Relaxed surfaces of Ba3N (P63/mcm)

Miller indices refer to the conventional cell with roughly a = 7.8 Å, c = 7.1 Å. A slab's termination, or an adsorbate's site, needn't be the most stable one. Unless it was free, the lattice is the bulk crystal's, which may come from another functional.

A (10-10) slab (12 Ba and 4 N atoms), relaxed in RPBE:
16
Lattice="6.9947 0 0 0 7.6905 0 0 0 26.0981" pbc="T T F"
Ba 1.749 1.07 7.791
Ba 5.246 6.62 7.791
N 0 0 9.523
N 3.497 0 9.523
Ba 5.246 2.103 9.647
Ba 1.749 5.588 9.647
Ba 1.749 1.071 11.449
Ba 5.246 6.619 11.449
Ba 5.246 2.774 14.65
Ba 1.749 4.917 14.65
Ba 1.749 1.743 16.452
Ba 5.246 5.948 16.452
N 0 3.845 16.576
N 3.497 3.845 16.576
Ba 5.246 2.775 18.307
Ba 1.749 4.916 18.307

A (10-10) slab with H added as an adsorbate (12 Ba, 1 H and 4 N atoms), relaxed in RPBE with the first 10 atoms held:
17
Lattice="6.9947 0 0 0 7.6905 0 0 0 26.0981" pbc="T T F"
Ba 1.749 1.07 6.541
Ba 5.246 6.62 6.541
N 0 0 8.273
N 3.497 0 8.273
Ba 5.246 2.103 8.397
Ba 1.749 5.588 8.397
Ba 1.749 1.071 10.199
Ba 5.246 6.619 10.199
Ba 5.246 2.774 13.4
Ba 1.749 4.917 13.4
Ba 1.861 1.798 15.236
Ba 5.172 6.105 15.179
H 4.557 1.086 15.31
N 6.981 3.852 15.338
N 3.447 4.065 15.345
Ba 5.243 2.842 17.047
Ba 1.693 4.974 17.064

A (10-10) slab with H added as an adsorbate (12 Ba, 1 H and 4 N atoms), relaxed in RPBE with the first 10 atoms held:
17
Lattice="6.9947 0 0 0 7.6905 0 0 0 26.0981" pbc="T T F"
Ba 1.749 1.07 6.541
Ba 5.246 6.62 6.541
N 0 0 8.273
N 3.497 0 8.273
Ba 5.246 2.103 8.397
Ba 1.749 5.588 8.397
Ba 1.749 1.071 10.199
Ba 5.246 6.619 10.199
Ba 5.246 2.774 13.4
Ba 1.749 4.917 13.4
Ba 5.246 6.087 15.179
H 5.246 1.06 15.339
Ba 1.749 1.833 15.268
N 0.024 3.949 15.355
N 3.473 3.949 15.355
Ba 5.246 2.87 17.083
Ba 1.749 4.989 17.076

A (10-10) slab with H added as an adsorbate (12 Ba, 1 H and 4 N atoms), relaxed in RPBE with the first 10 atoms held:
17
Lattice="6.9947 0 0 0 7.6905 0 0 0 26.0981" pbc="T T F"
Ba 1.749 1.07 6.541
Ba 5.246 6.62 6.541
N 0 0 8.273
N 3.497 0 8.273
Ba 5.246 2.103 8.397
Ba 1.749 5.588 8.397
Ba 1.749 1.071 10.199
Ba 5.246 6.619 10.199
Ba 5.246 2.774 13.4
Ba 1.749 4.917 13.4
Ba 1.749 1.691 15.105
N 0.012 3.751 15.269
N 3.486 3.751 15.269
Ba 5.246 5.886 15.391
Ba 5.246 2.688 17.086
Ba 1.749 4.785 17.072
H 5.246 5.08 17.879

A (10-10) slab with OH added as an adsorbate (12 Ba, 1 H, 4 N and 1 O atoms), relaxed in RPBE with the first 10 atoms held:
18
Lattice="6.9947 0 0 0 7.6905 0 0 0 26.0981" pbc="T T F"
Ba 1.749 1.07 6.541
Ba 5.246 6.62 6.541
N 0 0 8.273
N 3.497 0 8.273
Ba 5.246 2.103 8.397
Ba 1.749 5.588 8.397
Ba 1.749 1.071 10.199
Ba 5.246 6.619 10.199
Ba 5.246 2.774 13.4
Ba 1.749 4.917 13.4
N 3.531 3.889 15.126
Ba 5.228 5.967 15.121
N 0.012 3.964 15.325
Ba 1.712 1.816 15.386
Ba 5.012 2.863 17.102
Ba 1.639 4.996 17.14
O 2.387 2.636 17.898
H 2.163 2.067 18.652

A (10-10) slab with OH added as an adsorbate (12 Ba, 1 H, 4 N and 1 O atoms), relaxed in RPBE with the first 10 atoms held:
18
Lattice="6.9947 0 0 0 7.6905 0 0 0 26.0981" pbc="T T F"
Ba 1.749 1.07 6.541
Ba 5.246 6.62 6.541
N 0 0 8.273
N 3.497 0 8.273
Ba 5.246 2.103 8.397
Ba 1.749 5.588 8.397
Ba 1.749 1.071 10.199
Ba 5.246 6.619 10.199
Ba 5.246 2.774 13.4
Ba 1.749 4.917 13.4
Ba 1.749 1.691 15.09
N 0.02 3.751 15.234
N 3.477 3.751 15.234
Ba 5.246 5.893 15.417
Ba 1.749 4.767 17.05
Ba 5.246 2.714 17.124
O 5.246 5.085 17.943
H 5.246 5.694 18.697

A (10-10) slab (12 Ba and 4 N atoms, net moment 0.5 μB), relaxed in r2SCAN+rVV10:
16
Lattice="6.9947 0 0 0 7.6905 0 0 0 26.051" pbc="T T F"
Ba 1.749 1.043 7.897
Ba 5.246 6.647 7.897
N 0 0 9.61
N 3.497 0 9.61
Ba 5.246 2.075 9.732
Ba 1.749 5.615 9.732
Ba 1.749 1.047 11.502
Ba 5.246 6.643 11.502
Ba 5.246 2.798 14.549
Ba 1.749 4.893 14.549
Ba 1.749 1.77 16.319
Ba 5.246 5.921 16.319
N 0 3.845 16.441
N 3.497 3.845 16.441
Ba 5.246 2.802 18.154
Ba 1.749 4.888 18.154

A (10-10) slab with Ba6 beyond the crystal's formula (24 Ba and 6 N atoms, net moment 5 μB), relaxed in r2SCAN+rVV10:
30
Lattice="7.6905 0 0 0 13.9894 0 0 0 26.051" pbc="T T F"
Ba 6.554 2.156 7.63
Ba 1.136 11.833 7.63
Ba 1.163 5.346 7.951
Ba 6.527 8.644 7.951
N 0.069 3.438 9.458
N 7.622 10.552 9.458
Ba 2.208 1.852 9.674
N 0 6.995 9.664
Ba 5.482 12.138 9.674
Ba 5.66 5.237 9.795
Ba 2.03 8.752 9.795
Ba 6.537 1.897 11.609
Ba 1.142 5.276 11.599
Ba 6.549 8.713 11.599
Ba 1.154 12.093 11.609
Ba 4.999 5.098 14.442
Ba 2.691 8.891 14.442
Ba 2.704 1.718 14.452
Ba 4.987 12.271 14.452
Ba 5.875 1.758 16.256
Ba 1.815 12.232 16.256
N 3.845 0 16.387
Ba 1.637 5.143 16.377
Ba 6.053 8.847 16.377
N 3.776 3.557 16.593
N 3.914 10.432 16.593
Ba 2.682 1.649 18.1
Ba 5.008 12.34 18.1
Ba 4.982 4.838 18.421
Ba 2.709 9.151 18.421

A (10-10) slab (30 Ba and 10 N atoms, net moment 2.1 μB), relaxed in r2SCAN+rVV10:
40
Lattice="6.9947 0 0 0 15.381 0 0 0 32.7112" pbc="T T F"
Ba 5.506 13.935 7.931
Ba 1.989 0.575 7.988
Ba 2.018 12.825 9.69
N 0.252 14.843 9.694
N 3.753 14.856 9.699
Ba 5.452 1.598 9.888
Ba 1.632 4.909 10.003
Ba 5.496 13.748 11.49
Ba 1.974 0.539 11.602
N 2.374 6.286 11.839
Ba 4.799 6.312 11.863
Ba 1.534 8.563 11.886
Ba 1.801 5.041 14.234
Ba 1.768 12.446 14.527
Ba 5.216 10.329 14.649
Ba 5.276 2.715 14.727
Ba 1.743 1.893 16.22
Ba 5.269 13.596 16.168
N 0 3.845 16.356
N 3.497 3.845 16.356
N 0 11.536 16.356
N 3.497 11.536 16.356
Ba 5.252 5.797 16.491
Ba 1.726 9.475 16.544
Ba 1.719 4.975 17.984
Ba 1.779 12.742 18.062
Ba 5.227 10.626 18.185
Ba 5.193 2.649 18.477
Ba 2.195 1.379 20.848
Ba 5.461 14.509 20.826
N 4.62 1.404 20.872
Ba 5.021 7.152 21.109
Ba 1.499 9.324 21.221
Ba 5.363 2.781 22.708
Ba 1.543 6.093 22.823
N 3.242 8.216 23.012
N 6.742 8.228 23.017
Ba 4.977 10.246 23.022
Ba 5.005 7.116 24.723
Ba 1.489 9.136 24.78

A (10-10) slab with Ba2 beyond the crystal's formula (26 Ba and 8 N atoms, net moment 0.6 μB), relaxed in r2SCAN+rVV10:
34
Lattice="7.6905 0 0 0 13.9894 0 0 0 32.1896" pbc="T T F"
Ba 3.491 1.779 8.794
Ba 6.622 8.745 10.89
Ba 7.028 1.783 10.992
Ba 1.12 5.257 11.003
Ba 1.089 12.267 10.958
N 7.629 7.022 12.644
N 7.608 10.5 12.602
Ba 5.638 5.183 12.725
Ba 5.605 12.34 12.651
N 0.12 3.545 12.811
Ba 1.995 8.771 12.757
N 0.091 13.979 12.768
Ba 2.244 1.752 12.981
Ba 6.518 8.762 14.472
Ba 6.726 1.754 14.616
Ba 1.028 5.309 14.603
Ba 0.965 12.204 14.559
Ba 2.88 1.785 17.631
Ba 2.817 8.681 17.587
Ba 4.809 12.235 17.573
Ba 5.017 5.227 17.718
Ba 1.601 12.237 19.209
N 3.755 0.011 19.422
Ba 1.85 5.219 19.433
N 3.725 10.444 19.379
Ba 5.93 1.649 19.538
N 3.906 6.967 19.546
Ba 5.898 8.807 19.464
N 3.927 3.49 19.588
Ba 2.756 1.722 21.232
Ba 2.725 8.732 21.186
Ba 4.508 12.207 21.197
Ba 4.914 5.245 21.3
Ba 0.354 12.21 23.396

A (10-10) slab with BaN beyond the crystal's formula (28 Ba and 10 N atoms, net moment 3.5 μB), relaxed in r2SCAN+rVV10:
38
Lattice="7.6905 0 0 0 13.9894 0 0 0 29.1203" pbc="T T F"
Ba 1.224 1.798 7.01
Ba 6.466 12.191 7.01
Ba 5.855 4.88 7.327
Ba 1.836 9.11 7.327
N 0 0 8.158
N 7.474 3.473 8.318
N 0.216 10.516 8.318
Ba 6.244 1.535 9.539
Ba 1.447 12.454 9.539
Ba 1.274 4.851 9.682
Ba 6.417 9.139 9.682
Ba 2.812 1.759 12.796
Ba 4.946 5.25 12.765
Ba 2.744 8.739 12.765
Ba 4.878 12.23 12.796
N 3.845 0 14.56
Ba 5.969 1.739 14.56
N 3.887 3.493 14.56
Ba 1.789 5.234 14.56
N 3.845 6.995 14.56
Ba 5.901 8.755 14.56
N 3.803 10.497 14.56
Ba 1.722 12.251 14.56
Ba 2.812 1.759 16.324
Ba 4.878 12.23 16.324
Ba 4.946 5.25 16.355
Ba 2.744 8.739 16.355
Ba 1.274 4.851 19.439
Ba 6.417 9.139 19.439
Ba 6.244 1.535 19.581
Ba 1.447 12.454 19.581
N 7.474 3.473 20.802
N 0.216 10.516 20.802
N 0 0 20.962
Ba 5.855 4.88 21.794
Ba 1.836 9.11 21.794
Ba 1.224 1.798 22.11
Ba 6.466 12.191 22.11

A (10-10) slab with Ba2 beyond the crystal's formula (14 Ba and 4 N atoms, net moment 0.8 μB), relaxed in r2SCAN+rVV10:
18
Lattice="6.9947 0 0 0 7.6905 0 0 0 29.1203" pbc="T T F"
Ba 4.918 1.606 7.113
Ba 2.077 6.084 7.113
N 3.497 0 8.295
Ba 1.942 1.442 9.666
Ba 5.053 6.249 9.666
Ba 5.25 2.767 12.77
Ba 1.744 4.923 12.77
Ba 1.762 1.781 14.56
N 0 3.845 14.56
N 3.497 3.845 14.56
Ba 5.233 5.91 14.56
Ba 5.25 2.767 16.351
Ba 1.744 4.923 16.351
Ba 1.942 1.442 19.454
Ba 5.053 6.249 19.454
N 3.497 0 20.826
Ba 4.918 1.606 22.007
Ba 2.077 6.084 22.007

A (10-10) slab with Ba4 beyond the crystal's formula (28 Ba and 8 N atoms, net moment 5.2 μB), relaxed in r2SCAN+rVV10:
36
Lattice="6.9947 0 0 0 15.381 0 0 0 32.1896" pbc="T T F"
Ba 5.246 10.448 8.335
Ba 1.749 12.54 8.342
Ba 5.246 14.491 10.83
Ba 1.749 8.559 10.867
Ba 1.749 1.169 11.007
Ba 5.246 6.521 11.066
Ba 5.246 9.78 12.642
Ba 1.749 13.314 12.603
N 0.007 0.051 12.685
N 3.491 0.051 12.685
N 3.502 7.652 12.75
N 6.99 7.652 12.75
Ba 5.246 2.081 12.905
Ba 1.749 5.603 12.982
Ba 5.246 14.264 14.44
Ba 1.749 8.83 14.462
Ba 1.749 0.953 14.607
Ba 5.246 6.761 14.647
Ba 1.749 12.465 17.543
Ba 5.246 2.892 17.583
Ba 1.749 4.962 17.75
Ba 5.246 10.396 17.728
Ba 5.246 13.623 19.207
Ba 1.749 1.765 19.285
N 0.004 11.574 19.44
N 3.493 11.574 19.44
N 3.504 3.795 19.504
N 6.988 3.795 19.504
Ba 1.749 9.446 19.547
Ba 5.246 5.912 19.586
Ba 1.749 12.705 21.124
Ba 5.246 2.676 21.182
Ba 5.246 10.668 21.323
Ba 1.749 4.735 21.359
Ba 5.246 6.686 23.847
Ba 1.749 8.778 23.855

A (21-30) slab (30 Ba and 10 N atoms, net moment 2 μB), relaxed in r2SCAN+rVV10:
40
Lattice="6.9947 0 0 0 20.3471 0 0 0 29.9409" pbc="T T F"
Ba 5.246 19.883 7.967
Ba 1.749 1.516 8.548
Ba 1.749 18.387 9.355
N 0.015 20.332 9.883
N 3.482 20.332 9.883
Ba 5.246 6.979 10.379
Ba 5.246 1.991 10.606
Ba 1.749 8.91 11.128
Ba 5.246 18.862 11.436
Ba 1.749 5.344 11.699
Ba 1.749 0.518 12.022
N 0 7.33 12.348
N 3.497 7.33 12.348
Ba 5.246 14.139 12.929
Ba 5.246 9.211 13.221
Ba 5.246 5.623 13.717
Ba 1.749 16.157 13.667
Ba 1.749 12.558 14.349
Ba 1.749 7.616 14.497
N 0 14.534 14.97
N 3.497 14.534 14.97
Ba 5.246 1.104 15.444
Ba 5.246 16.509 15.592
Ba 1.749 3.097 16.224
Ba 5.246 12.91 16.274
Ba 1.749 19.856 16.72
Ba 1.749 14.928 17.012
N 0 1.39 17.593
N 3.498 1.39 17.593
Ba 5.246 8.202 17.919
Ba 5.246 3.376 18.242
Ba 1.749 10.206 18.505
Ba 5.246 20.157 18.813
Ba 1.749 6.729 19.335
Ba 1.749 1.741 19.562
N 3.513 8.736 20.058
N 6.979 8.736 20.058
Ba 5.246 10.68 20.586
Ba 5.246 7.204 21.393
Ba 1.749 9.184 21.974

A (11-20) slab (18 Ba and 6 N atoms, net moment 0.1 μB), relaxed in r2SCAN+rVV10:
24
Lattice="6.9947 0 0 0 13.3203 0 0 0 27.6368" pbc="T T F"
Ba 5.246 0 8.003
Ba 1.749 1.792 9.036
Ba 1.749 11.528 9.036
N 0.016 0 9.963
N 3.481 0 9.963
Ba 5.246 1.781 11.143
Ba 5.246 11.539 11.143
Ba 5.246 6.66 11.737
Ba 1.749 0 12.187
Ba 1.749 4.849 12.801
Ba 1.749 8.471 12.801
N 0 6.66 13.818
N 3.497 6.66 13.818
Ba 5.246 4.849 14.836
Ba 5.246 8.471 14.836
Ba 5.246 0 15.449
Ba 1.749 6.66 15.899
Ba 1.749 1.781 16.494
Ba 1.749 11.539 16.494
N 3.514 0 17.674
N 6.979 0 17.674
Ba 5.246 1.792 18.601
Ba 5.246 11.528 18.601
Ba 1.749 0 19.634

A (11-21) slab (24 Ba and 8 N atoms, net moment 1 μB), relaxed in r2SCAN+rVV10 with the first 10 atoms held:
32
Lattice="10.3957 0 0 1.8617 10.2276 0 0 0 28.634" pbc="T T F"
Ba 9.003 7.512 12.046
N 7.06 5.891 13.02
Ba 5.116 4.269 13.995
Ba 7.961 0.307 14.639
Ba 1.727 7.777 14.639
N 9.413 7.854 14.705
Ba 9.003 5.174 14.771
Ba 6.702 7.931 14.771
Ba 1.452 1.212 15.416
N 11.766 9.818 16.39
Ba 10.767 2.566 8.024
Ba 4.453 10.133 8.024
Ba 7.728 0.156 8.206
Ba 1.538 7.575 8.206
N 12.117 10.11 8.413
Ba 4.317 3.603 8.663
N 2.36 1.969 9.577
Ba 0.385 0.321 10.926
Ba 7.434 3.851 11.264
N 4.734 3.95 11.26
Ba 5.12 6.624 11.264
Ba 4.326 1.263 11.421
Ba 2.017 4.03 11.421
Ba 9.816 8.191 17.336
Ba 4.682 1.482 17.664
Ba 2.297 4.341 17.664
N 1.87 1.561 18.054
Ba 9.617 1.636 18.166
Ba 3.332 9.168 18.166
N 4.28 3.571 19.018
Ba 6.11 5.098 19.007
Ba 2.728 2.276 20.461
